Relaxed structures from a DFT study of these cases:
- an O vacancy with added 2 H near the interface of amorphous Al2O3 on amorphous InGaZn4O7
- an O vacancy near the interface of amorphous Al2O3 on amorphous InGaZn4O7

They can include metastable forms and reference structures, such as a clean host or a free molecule. Learned potentials proposed many of the starting structures, and made any amorphous part.

A periodic cell (Al52Ga11H2In11O154Zn44), relaxed in r2SCAN:
274
Lattice="11 0 0 0 11 0 0 0 25.5228" pbc="T T T"
Al 3.646 1.339 0.023
Zn 3.606 4.342 0.016
O 5.515 3.95 0.162
O 8.542 7.772 0.19
Zn 0.655 1.323 0.288
Zn 10.505 7.885 0.379
Zn 5.106 8.715 0.359
In 7.527 5.853 0.465
Zn 2.261 7.016 0.491
Ga 6.631 0.502 0.586
O 6.955 9.713 0.588
Al 0.748 4.664 0.727
Zn 8.941 2.671 0.797
O 3.221 8.806 0.805
O 2.439 5.254 1.322
O 6.027 7.196 1.386
O 3.902 1.931 1.67
O 10.461 1.667 1.792
O 7.901 4.117 1.81
O 6.782 1.408 2.142
O 0.931 7.652 2.098
In 7.77 8.472 2.115
In 5.778 3.243 2.212
O 0.001 4.55 2.346
Zn 4.582 6.656 2.474
Zn 2.354 8.998 2.659
Zn 10.692 0.012 2.78
O 8.832 6.766 2.751
Zn 1.363 5.933 2.937
O 9.53 9.489 2.892
Ga 3.05 1.006 3.04
O 1.654 10.757 3.002
Zn 0.344 2.762 3.241
O 4.81 4.934 3.209
In 9.034 4.843 3.55
Zn 10.428 7.793 3.533
O 3.771 7.95 3.635
O 6.936 9.61 3.621
O 4.378 0.03 3.84
Zn 6.277 0.677 3.852
O 2.176 2.445 3.87
O 5.496 2.628 4.339
Zn 5.314 8.956 4.461
O 2.038 5.498 4.643
Ga 8.632 10.068 4.558
O 10.189 3.342 4.749
In 3.482 3.831 4.67
O 10.277 0.203 4.789
Zn 5.758 5.731 4.784
O 0.914 8.376 4.837
O 7.577 5.004 5.146
O 10.004 6.237 5.143
Zn 2.629 7.371 5.165
O 7.653 0.476 5.33
Zn 0.948 10.316 5.285
O 6.35 7.37 5.54
O 8.956 8.611 5.645
Zn 4.257 0.477 5.729
In 0.385 4.772 5.834
Ga 8.146 6.853 5.833
Zn 9.447 1.628 5.893
O 4.686 4.698 6.078
O 2.415 0.202 6.223
In 6.482 3.251 6.159
O 5.12 9.767 6.198
In 10.723 7.884 6.603
O 1.871 3.562 6.703
O 3.282 7.781 6.901
Zn 6.667 10.845 6.907
O 5.378 1.485 6.998
Zn 1.552 1.649 7.059
O 8.206 2.469 7.145
Zn 5.377 8.185 7.263
O 0.706 9.494 7.429
O 0.614 6.152 7.495
Zn 2.754 9.608 7.492
O 10.723 1.498 7.594
O 8.751 6.944 7.685
Zn 4.714 5.144 7.966
O 6.287 4.068 8.18
Zn 2.373 6.781 8.256
O 6.784 9.652 8.423
Zn 9.73 2.874 8.547
O 5.627 6.78 8.533
Zn 4.268 1.19 8.568
Ga 2.019 3.833 8.559
Zn 0.039 10.851 8.635
Zn 7.013 2.381 8.79
Zn 7.341 5.654 8.822
O 2.596 2.111 8.911
O 3.87 10.307 8.931
Zn 10.292 5.72 8.988
O 3.167 5.126 9.141
In 8.366 8.523 9.147
O 8.822 4.488 9.324
O 0.435 3.996 9.447
O 9.524 10.157 9.7
O 5.714 1.413 9.92
O 2.367 7.748 9.864
O 8.581 2.061 10.066
Zn 5.717 10.238 10.074
O 1.182 10.964 10.239
O 10.44 7.168 10.26
O 7.553 7.086 10.411
Zn 5.546 7.28 10.4
In 2.868 9.614 10.709
Ga 8.571 0.394 10.828
In 2.15 1.695 10.986
Ga 8.438 3.692 11.1
Ga 1.085 7.279 11.065
Zn 3.484 5.113 11.237
O 4.79 8.846 11.249
O 6.614 3.917 11.326
Ga 5.423 2.483 11.382
Zn 0.432 4.399 11.403
Zn 10.798 9.998 11.408
O 7.186 10.382 11.353
O 3.718 3.19 11.519
Zn 8.986 6.962 11.743
O 3.497 0.32 11.82
O 9.621 4.946 11.83
O 4.956 6.147 11.944
O 1.715 5.781 12.041
O 1.203 8.827 12.051
O 9.798 0.445 12.18
O 0.743 2.662 12.178
O 9.406 8.666 12.644
Zn 6.479 5.302 12.769
O 8.451 2.646 12.867
Zn 4.747 7.847 12.986
Zn 7.741 9.586 13.02
O 5.645 1.629 13.116
Ga 10.185 1.999 13.145
Al 4.139 0.531 13.42
O 8.009 6.239 13.595
Zn 0.014 8.594 13.692
Zn 9.667 5.28 13.787
O 3.013 7.531 13.865
Zn 4.311 3.266 14.047
Al 2.001 6.072 14.018
Ga 7.116 2.423 14.106
O 6.354 8.325 14.098
Zn 1.585 2.665 14.151
O 2.719 4.423 14.21
O 0.208 6.67 14.2
O 3.21 1.654 14.301
O 6.187 4.073 14.324
O 4.238 9.976 14.329
O 0.201 1.238 14.425
O 10.506 3.715 14.384
O 7.21 10.647 14.595
O 1.245 9.62 14.838
Al 2.865 8.914 14.937
Al 7.58 7.309 14.968
Al 5.799 9.758 15.254
Al 0.362 10.985 15.562
O 7.806 1.89 15.752
O 9.07 7.796 15.835
Al 8.132 0.18 15.97
O 4.334 5.692 15.99
O 1.798 6.006 15.957
Al 0.157 6.715 16.032
O 9.708 10.399 15.956
O 4.586 3.246 16.143
Al 10.748 3.758 16.105
Al 2.949 4.439 16.126
Al 5.889 4.775 16.05
O 1.486 3.244 16.243
O 6.807 6.372 16.215
O 5.324 0.149 16.549
O 10.101 5.402 16.577
O 3.191 8.404 16.584
O 6.41 8.902 16.692
O 7.393 4.15 16.979
Al 9.722 8.948 16.983
O 0.889 0.524 17.071
Al 4.825 1.777 17.09
O 0.329 8.186 17.061
O 9.845 2.847 17.243
Al 3.51 6.489 17.398
Al 1.608 1.99 17.523
Al 7.952 2.519 17.523
Al 8.552 5.356 17.543
O 7.737 0.031 17.719
Al 6.427 7.448 17.788
Al 1.918 8.642 17.818
O 3.275 1.518 17.922
O 3.046 4.73 17.908
Al 6.081 10.248 17.98
O 6.156 2.324 18.187
O 5.028 6.531 18.416
O 7.789 6.589 18.562
O 2.412 7.188 18.619
O 9.454 9.408 18.683
O 2.205 10.019 18.837
O 1.088 2.936 18.916
O 8.771 1.905 19.107
Al 10.196 3.06 19.106
O 9.186 4.571 19.091
O 5.949 8.807 19.054
Al 8.932 0.138 19.242
Al 3.313 0.334 19.245
O 5.074 0.124 19.33
Al 2.5 4.185 19.466
Al 5.736 3.084 19.704
O 3.935 3.106 20.064
O 6.457 4.679 20.052
O 1.122 5.281 20.077
Al 5.189 5.918 20.065
O 0.685 8.386 20.144
Al 9.95 8.487 20.105
Al 8.184 5.571 20.173
O 10.661 0.256 20.257
Al 1.998 6.957 20.328
Al 1.156 10.126 20.409
O 9.247 6.994 20.527
Al 5.004 8.633 20.546
O 7.736 10.787 20.54
O 3.556 5.585 20.611
O 2.407 0.429 20.774
Al 6.09 0.337 20.883
O 10.535 3.019 20.951
O 3.269 8.339 20.965
O 5.89 2.068 21.131
O 5.844 7.155 21.166
Al 0.591 4.333 21.436
Al 10.73 1.419 21.679
O 9.537 9.222 21.669
O 5.285 9.95 21.652
Al 4.221 2.628 21.817
O 2.225 3.729 22.024
O 8.48 5.376 22.054
O 1.81 6.628 22.148
Al 8.393 10.49 22.213
Al 9.022 7.129 22.273
O 0.954 10.05 22.352
O 9.205 1.131 22.51
Al 3.287 5.347 22.482
Al 2.341 0.302 22.568
O 3.973 1.099 22.705
O 4.697 4.104 22.742
Al 2.93 8.067 22.744
O 6.812 0.32 22.945
O 1.056 1.611 22.965
O 10.888 4.736 23.024
Al 5.933 7.244 23.047
O 7.643 7.849 23.039
O 4.18 6.854 23.114
O 10.445 7.466 23.287
Al 10.581 9.295 23.335
O 7.445 3.361 23.432
Al 9.057 4.364 23.399
Al 5.062 10.565 23.368
Al 7.864 1.655 23.549
O 3.241 9.822 23.491
Al 0.82 6.314 23.691
Al 1.714 3.24 23.762
Al 5.98 4.228 23.945
O 8.931 9.94 23.894
O 2.314 5.074 24.096
O 5.764 8.876 24.062
O 6.366 5.906 24.177
O 1.953 7.813 24.278
Al 7.674 8.889 24.54
O 3.195 2.695 24.601
H 9.518 3.179 24.642
H 8.861 5.311 24.8
Al 2.114 9.543 25
O 5.052 0.372 25.092
O 0.291 9.517 25.058
O 7.958 1.391 25.261
O 0.782 3.196 25.337
O 0.246 6.114 25.43
O 2.215 0.29 25.498

A periodic cell (Al52Ga11H2In11O154Zn44, charge +1, net moment 1 μB), relaxed in r2SCAN:
274
Lattice="11 0 0 0 11 0 0 0 25.5228" pbc="T T T"
Al 3.651 1.342 0.03
Zn 3.683 4.395 0.014
O 5.64 3.883 0.107
H 9.084 4.293 0.096
O 8.56 7.722 0.171
Zn 0.563 1.204 0.289
Zn 2.275 7.016 0.411
Zn 5.098 8.694 0.375
Ga 6.642 0.463 0.534
Al 0.085 4.474 0.504
Zn 10.513 7.888 0.462
In 7.372 5.849 0.606
O 7.008 9.695 0.569
O 3.211 8.86 0.754
O 3.008 5.583 1.388
O 5.97 7.25 1.451
Zn 8.641 2.132 1.634
O 3.985 1.878 1.68
O 10.481 1.526 1.884
O 0.921 7.58 2.039
In 7.781 8.431 2.136
O 6.849 1.292 2.153
O 7.874 3.836 2.216
O 0.076 4.422 2.229
In 5.77 3.183 2.302
Zn 4.452 6.513 2.409
Zn 2.392 8.916 2.639
Zn 1.468 5.758 2.7
O 8.837 6.684 2.749
O 9.557 9.405 2.932
O 1.736 10.709 2.854
Zn 10.814 10.856 2.878
Ga 3.099 0.951 3.045
Zn 0.388 2.71 3.277
O 4.899 4.87 3.313
Zn 10.472 7.678 3.538
O 3.786 7.903 3.632
In 8.972 4.818 3.717
O 6.963 9.56 3.656
O 4.417 10.963 3.837
Zn 6.311 0.594 3.901
O 2.224 2.397 3.854
O 5.5 2.512 4.397
O 2.023 5.45 4.523
Zn 5.287 8.927 4.461
Ga 8.659 10 4.596
In 3.488 3.806 4.705
O 10.311 0.148 4.827
O 10.234 3.327 4.756
Zn 5.755 5.748 4.844
O 0.915 8.35 4.833
Zn 2.62 7.315 5.119
O 10.011 6.224 5.16
O 7.57 5.021 5.318
O 7.694 0.424 5.362
Zn 0.932 10.253 5.443
O 6.354 7.384 5.585
Zn 4.295 0.505 5.714
O 8.957 8.596 5.748
In 0.433 4.776 5.811
Zn 9.46 1.576 5.928
Ga 8.131 6.854 5.936
O 4.69 4.661 6.119
O 2.452 0.21 6.214
In 6.479 3.233 6.203
O 5.082 9.753 6.217
In 10.747 7.853 6.626
O 1.907 3.555 6.693
O 3.288 7.728 6.866
Zn 6.665 10.801 6.921
O 5.411 1.455 7.033
Zn 1.578 1.641 7.066
O 8.226 2.45 7.159
Zn 5.398 8.157 7.271
O 0.76 9.475 7.423
Zn 2.881 9.59 7.428
O 0.642 6.124 7.497
O 10.751 1.476 7.599
O 8.783 6.916 7.75
Zn 4.719 5.114 8.001
O 6.282 4.03 8.233
Zn 2.394 6.786 8.262
O 6.782 9.604 8.428
Zn 4.275 1.184 8.581
Zn 9.747 2.859 8.551
Ga 2.02 3.836 8.554
O 5.628 6.754 8.553
Zn 0.071 10.824 8.635
Zn 7.033 2.341 8.802
O 2.614 2.12 8.927
Zn 7.332 5.62 8.871
O 3.885 10.301 8.939
Zn 10.288 5.712 8.984
O 3.163 5.119 9.164
In 8.373 8.508 9.184
O 8.831 4.468 9.338
O 0.438 3.98 9.446
O 9.55 10.141 9.701
O 5.72 1.393 9.938
O 2.38 7.734 9.88
O 8.601 2.042 10.075
Zn 5.719 10.225 10.072
O 1.188 10.961 10.246
O 10.448 7.16 10.263
O 7.547 7.066 10.439
Zn 5.542 7.283 10.407
In 2.869 9.613 10.701
Ga 8.59 0.374 10.824
In 2.151 1.698 10.989
Ga 8.449 3.682 11.102
Ga 1.088 7.274 11.073
Zn 3.48 5.122 11.224
O 6.624 3.912 11.326
O 4.787 8.847 11.258
O 7.213 10.337 11.325
Ga 5.431 2.482 11.378
Zn 0.436 4.394 11.4
Zn 10.814 9.996 11.413
O 3.734 3.203 11.59
Zn 8.998 6.951 11.744
O 3.49 0.322 11.815
O 9.629 4.943 11.835
O 4.946 6.145 11.951
O 1.713 5.778 12.059
O 1.206 8.821 12.065
O 9.79 0.417 12.206
O 0.737 2.651 12.176
Zn 6.487 5.31 12.745
O 9.406 8.641 12.672
O 8.452 2.642 12.864
Zn 4.732 7.844 12.98
Zn 7.752 9.584 13.01
O 5.641 1.613 13.106
Ga 10.181 1.987 13.138
Al 4.124 0.544 13.413
O 8.01 6.229 13.599
Zn 0.02 8.602 13.704
Zn 9.684 5.294 13.783
O 3.009 7.536 13.882
Zn 4.264 3.296 13.954
Al 1.999 6.081 14.019
Ga 7.092 2.431 14.077
O 6.337 8.321 14.097
Zn 1.564 2.672 14.159
O 2.672 4.426 14.248
O 0.227 6.676 14.236
O 3.196 1.669 14.297
O 6.147 4.073 14.293
O 4.221 9.987 14.318
O 10.518 3.718 14.363
O 0.184 1.259 14.452
O 7.202 10.643 14.581
Al 7.577 7.319 14.941
Al 2.856 8.931 14.933
O 1.237 9.64 14.862
Al 5.782 9.768 15.221
Al 0.356 0.007 15.584
O 7.779 1.898 15.721
Al 8.129 0.195 15.938
O 9.03 7.815 15.855
O 9.698 10.41 15.945
Al 5.853 4.762 16.009
O 4.33 5.703 15.987
O 1.827 6.033 16.023
O 4.541 3.258 16.116
Al 10.71 3.753 16.082
Al 2.948 4.418 16.142
Al 0.175 6.707 16.059
O 6.844 6.354 16.21
O 1.441 3.27 16.314
O 5.281 0.171 16.534
O 10.059 5.407 16.523
O 3.178 8.423 16.584
O 6.371 8.932 16.675
O 7.34 4.14 16.945
Al 9.712 8.967 16.974
O 0.836 0.546 17.114
Al 4.763 1.794 17.057
O 0.309 8.191 17.078
O 9.8 2.834 17.214
Al 8.442 5.444 17.389
Al 3.452 6.513 17.353
Al 7.891 2.515 17.485
Al 1.528 2.018 17.596
O 7.723 0.085 17.701
Al 6.369 7.503 17.758
Al 1.906 8.665 17.814
O 3.222 1.569 17.943
O 3.064 4.718 17.931
Al 6.061 10.286 17.945
O 6.109 2.323 18.154
O 4.976 6.604 18.394
O 7.755 6.674 18.497
O 2.39 7.206 18.617
O 9.465 9.477 18.67
O 2.207 10.041 18.832
O 0.962 2.922 19.04
Al 10.1 3.134 19.024
O 9.138 4.645 18.996
O 5.956 8.858 19.048
O 8.72 1.962 19.126
Al 8.922 0.187 19.219
Al 3.311 0.359 19.234
O 5.068 0.156 19.311
Al 2.559 4.231 19.509
Al 5.72 3.102 19.663
O 6.416 4.71 19.944
O 1.13 5.305 20.042
Al 8.133 5.708 20
Al 5.162 5.948 20.019
O 3.936 3.087 20.097
Al 9.974 8.553 20.079
O 10.683 0.327 20.239
O 0.704 8.431 20.157
Al 1.991 6.997 20.322
O 9.283 7.049 20.449
Al 1.175 10.164 20.41
Al 5.015 8.659 20.537
O 7.756 10.832 20.548
O 3.563 5.563 20.618
O 2.452 0.422 20.784
Al 6.097 0.354 20.822
O 3.29 8.333 20.974
O 5.941 2.086 21.109
O 10.28 3.158 21.14
O 5.833 7.165 21.14
Al 0.649 4.383 21.41
O 9.553 9.261 21.647
O 5.322 9.984 21.643
Al 10.752 1.411 21.677
Al 4.307 2.609 21.828
O 8.322 5.439 21.817
O 2.217 3.756 22.019
O 1.816 6.611 22.131
Al 9.013 7.158 22.195
Al 8.386 10.479 22.219
Al 9.155 4.071 22.406
O 0.943 10.098 22.358
Al 3.304 5.329 22.503
Al 2.367 0.304 22.576
O 9.265 1.118 22.559
O 3.99 1.123 22.747
Al 2.953 8.049 22.747
O 4.773 4.065 22.782
O 1.095 1.649 22.874
O 10.763 4.809 22.908
O 6.848 0.331 23.016
Al 5.96 7.232 23.023
O 7.651 7.896 22.968
O 4.198 6.82 23.139
O 10.427 7.476 23.233
Al 10.584 9.302 23.337
O 7.766 3.34 23.352
Al 5.087 10.549 23.372
O 3.26 9.805 23.463
Al 7.955 1.586 23.643
Al 0.783 6.33 23.659
Al 1.728 3.214 23.76
Al 6.162 4.204 23.912
O 8.935 9.943 23.897
O 2.25 5.054 24.085
O 6.514 5.886 24.098
O 5.774 8.851 24.063
O 1.91 7.817 24.24
Al 7.7 8.851 24.54
O 3.136 2.746 24.712
Al 2.113 9.56 24.985
O 5.059 0.371 25.082
O 0.501 3.067 25.116
O 0.287 9.53 25.064
H 9.474 3.721 25.267
O 2.199 0.333 25.379
O 8.031 1.48 25.361
O 0.174 6.056 25.38

A periodic cell (Al52Ga11H2In11O154Zn44, charge +1, net moment 1 μB), relaxed in r2SCAN:
274
Lattice="11 0 0 0 11 0 0 0 25.5228" pbc="T T T"
Al 3.611 1.345 0.018
Zn 3.526 4.415 0.044
O 8.48 7.679 0.108
O 5.491 3.941 0.155
Zn 0.682 1.477 0.37
Al 10.713 4.532 0.371
Zn 2.164 7.018 0.416
Zn 5.059 8.646 0.374
Ga 6.634 0.493 0.534
O 7.04 9.731 0.56
In 7.373 5.821 0.709
Zn 10.308 7.611 0.738
O 3.177 8.847 0.781
O 2.934 5.623 1.421
Zn 8.618 2.24 1.506
O 5.931 7.238 1.458
O 3.948 1.859 1.673
O 10.44 1.548 1.865
O 7.772 4.005 1.945
O 6.862 1.373 2.133
O 10.859 4.443 2.125
O 0.822 7.571 2.088
In 7.709 8.458 2.137
In 5.67 3.198 2.286
Zn 4.383 6.527 2.426
O 8.692 6.578 2.428
Zn 1.351 5.673 2.646
Zn 2.353 8.922 2.671
O 1.691 10.714 2.84
O 9.54 9.361 2.915
Zn 10.766 10.889 2.888
Ga 3.053 0.96 3.053
Zn 0.33 2.753 3.246
O 4.847 4.886 3.317
In 8.935 4.831 3.616
O 3.756 7.931 3.64
O 6.935 9.606 3.648
Zn 10.514 7.756 3.652
O 2.172 2.437 3.802
O 4.399 10.992 3.827
Zn 6.3 0.654 3.887
O 5.505 2.533 4.379
O 1.949 5.474 4.481
Zn 5.243 8.977 4.464
Ga 8.623 10.032 4.596
O 10.167 3.36 4.711
In 3.413 3.841 4.729
O 10.274 0.159 4.811
Zn 5.72 5.775 4.834
O 0.932 8.406 4.899
O 9.958 6.291 4.985
Zn 2.597 7.309 5.127
O 7.557 5.046 5.24
O 7.668 0.451 5.364
Zn 0.913 10.311 5.471
O 6.345 7.415 5.558
Zn 4.292 0.558 5.703
O 8.953 8.619 5.716
In 0.361 4.815 5.779
Zn 9.433 1.607 5.916
Ga 8.118 6.876 5.903
O 4.67 4.684 6.109
O 2.45 0.258 6.197
In 6.467 3.265 6.189
O 5.051 9.787 6.223
O 1.881 3.597 6.658
In 10.722 7.928 6.682
O 3.29 7.744 6.859
Zn 6.641 10.832 6.93
O 5.405 1.489 7.03
Zn 1.566 1.679 7.06
O 8.215 2.492 7.148
Zn 5.4 8.18 7.264
O 0.603 6.16 7.449
O 0.766 9.537 7.442
Zn 2.904 9.621 7.405
O 10.734 1.502 7.579
O 8.791 6.943 7.71
Zn 4.704 5.139 7.993
O 6.269 4.055 8.219
Zn 2.376 6.807 8.242
O 6.772 9.611 8.418
Zn 9.737 2.891 8.536
Ga 2.006 3.865 8.527
O 5.628 6.772 8.542
Zn 4.268 1.218 8.581
Zn 0.067 10.879 8.654
Zn 7.028 2.37 8.794
O 2.598 2.15 8.908
Zn 7.315 5.636 8.874
O 3.881 10.332 8.936
Zn 10.274 5.728 8.967
O 3.144 5.146 9.151
In 8.368 8.529 9.187
O 8.814 4.492 9.334
O 0.424 4.014 9.421
O 9.544 10.165 9.698
O 5.723 1.41 9.931
O 2.361 7.764 9.853
O 8.599 2.062 10.07
Zn 5.71 10.242 10.069
O 10.438 7.178 10.241
O 1.184 10.994 10.261
O 7.543 7.08 10.43
Zn 5.535 7.297 10.398
In 2.861 9.633 10.693
Ga 8.58 0.394 10.823
In 2.165 1.722 10.986
Ga 8.45 3.697 11.1
Ga 1.081 7.291 11.053
Zn 3.48 5.13 11.219
O 4.777 8.857 11.247
O 6.626 3.924 11.326
O 7.209 10.345 11.32
Ga 5.438 2.491 11.379
Zn 0.435 4.413 11.379
Zn 10.807 10.016 11.419
O 3.739 3.212 11.566
Zn 8.995 6.958 11.738
O 3.502 0.337 11.81
O 9.631 4.959 11.829
O 4.95 6.154 11.941
O 1.712 5.796 12.043
O 1.202 8.832 12.051
O 9.778 0.434 12.207
O 0.74 2.677 12.166
Zn 6.486 5.319 12.748
O 9.409 8.651 12.655
O 8.461 2.663 12.871
Zn 4.736 7.853 12.971
Zn 7.752 9.587 13.007
O 5.658 1.624 13.11
Ga 10.19 2.004 13.133
Al 4.137 0.551 13.41
O 8.011 6.236 13.599
Zn 0.019 8.594 13.692
Zn 9.679 5.295 13.782
O 3.014 7.544 13.87
Zn 4.297 3.296 13.974
Al 2.009 6.088 14.003
Ga 7.112 2.437 14.092
Zn 1.584 2.692 14.138
O 6.337 8.316 14.096
O 2.714 4.446 14.224
O 0.231 6.676 14.233
O 3.213 1.681 14.292
O 6.174 4.082 14.303
O 4.228 9.993 14.314
O 0.214 1.264 14.421
O 10.523 3.732 14.374
O 7.211 10.626 14.593
O 1.238 9.632 14.843
Al 7.575 7.316 14.949
Al 2.861 8.935 14.924
Al 5.782 9.756 15.226
Al 0.372 0.012 15.554
O 7.79 1.889 15.744
O 9.027 7.84 15.839
O 9.717 10.434 15.949
Al 8.128 0.184 15.953
Al 5.883 4.767 16.022
O 4.357 5.711 15.994
O 1.844 6.032 16.005
O 4.58 3.261 16.128
Al 10.742 3.771 16.09
Al 2.974 4.436 16.126
Al 0.199 6.707 16.055
O 6.865 6.353 16.231
O 1.483 3.273 16.255
O 5.311 0.166 16.529
O 10.085 5.421 16.555
O 3.189 8.432 16.576
O 6.32 8.891 16.685
O 7.367 4.138 16.955
Al 9.73 8.975 16.951
O 0.9 0.537 17.07
Al 4.817 1.791 17.064
O 0.323 8.191 17.069
O 9.844 2.847 17.222
Al 8.48 5.414 17.448
Al 3.482 6.507 17.371
Al 1.597 2.013 17.52
Al 7.944 2.531 17.5
O 7.721 0.005 17.705
Al 6.393 7.469 17.782
Al 1.922 8.666 17.8
O 3.271 1.553 17.927
O 3.075 4.729 17.921
Al 6.056 10.244 17.941
O 6.145 2.318 18.187
O 4.994 6.581 18.425
O 7.751 6.615 18.553
O 2.41 7.215 18.617
O 9.478 9.439 18.657
O 2.199 10.037 18.834
O 1.074 2.945 18.933
O 9.139 4.584 19.028
O 8.765 1.901 19.082
Al 10.165 3.087 19.064
O 5.986 8.836 19.079
Al 8.919 0.139 19.21
Al 3.305 0.353 19.226
O 5.06 0.126 19.296
Al 2.499 4.187 19.462
Al 5.72 3.09 19.693
O 6.424 4.688 20.027
Al 9.996 8.491 20.032
O 3.926 3.099 20.105
O 1.125 5.31 20.05
Al 8.154 5.622 20.074
Al 5.165 5.934 20.055
O 0.718 8.407 20.17
O 10.677 0.252 20.27
Al 2.017 6.97 20.321
O 9.318 6.984 20.436
Al 1.181 10.142 20.408
O 3.553 5.58 20.638
Al 5.029 8.651 20.559
O 7.75 10.814 20.553
Al 6.086 0.335 20.787
O 2.457 0.405 20.794
O 10.469 3.054 20.931
O 3.302 8.341 20.986
O 5.9 2.051 21.135
O 5.822 7.154 21.187
Al 0.556 4.359 21.378
Al 10.72 1.446 21.641
O 9.512 9.187 21.622
O 5.307 10.002 21.654
Al 4.262 2.614 21.834
O 2.159 3.774 22.032
O 8.311 5.528 21.963
O 1.819 6.647 22.144
Al 8.974 7.266 22.143
Al 8.39 10.489 22.22
O 0.964 10.032 22.384
O 9.229 1.128 22.531
Al 3.259 5.333 22.5
Al 2.34 0.32 22.581
O 3.945 1.158 22.805
O 4.701 4.068 22.816
Al 2.95 8.065 22.751
O 1.055 1.621 22.886
O 10.755 4.795 22.929
O 7.607 7.964 22.956
O 6.86 0.292 23.063
Al 5.951 7.226 23.067
Al 8.972 4.518 23.177
O 4.186 6.819 23.189
O 10.396 7.436 23.213
Al 10.581 9.221 23.227
Al 5.085 10.563 23.384
O 7.598 3.373 23.466
O 3.272 9.827 23.489
Al 7.923 1.627 23.603
Al 0.789 6.348 23.647
Al 1.613 3.251 23.733
O 9.011 9.918 23.893
Al 6.027 4.218 23.99
O 2.221 5.089 24.084
O 5.748 8.854 24.099
O 6.572 5.871 24.184
O 1.86 7.895 24.238
Al 7.688 8.885 24.53
O 2.941 2.746 24.8
O 0.305 3.149 25.038
H 9.131 4.722 24.999
Al 2.164 9.573 24.994
O 5.041 0.396 25.092
O 0.24 9.447 25.091
O 8.04 1.456 25.321
O 2.133 0.324 25.415
O 0.228 6.104 25.39
H 10.656 10.145 25.42
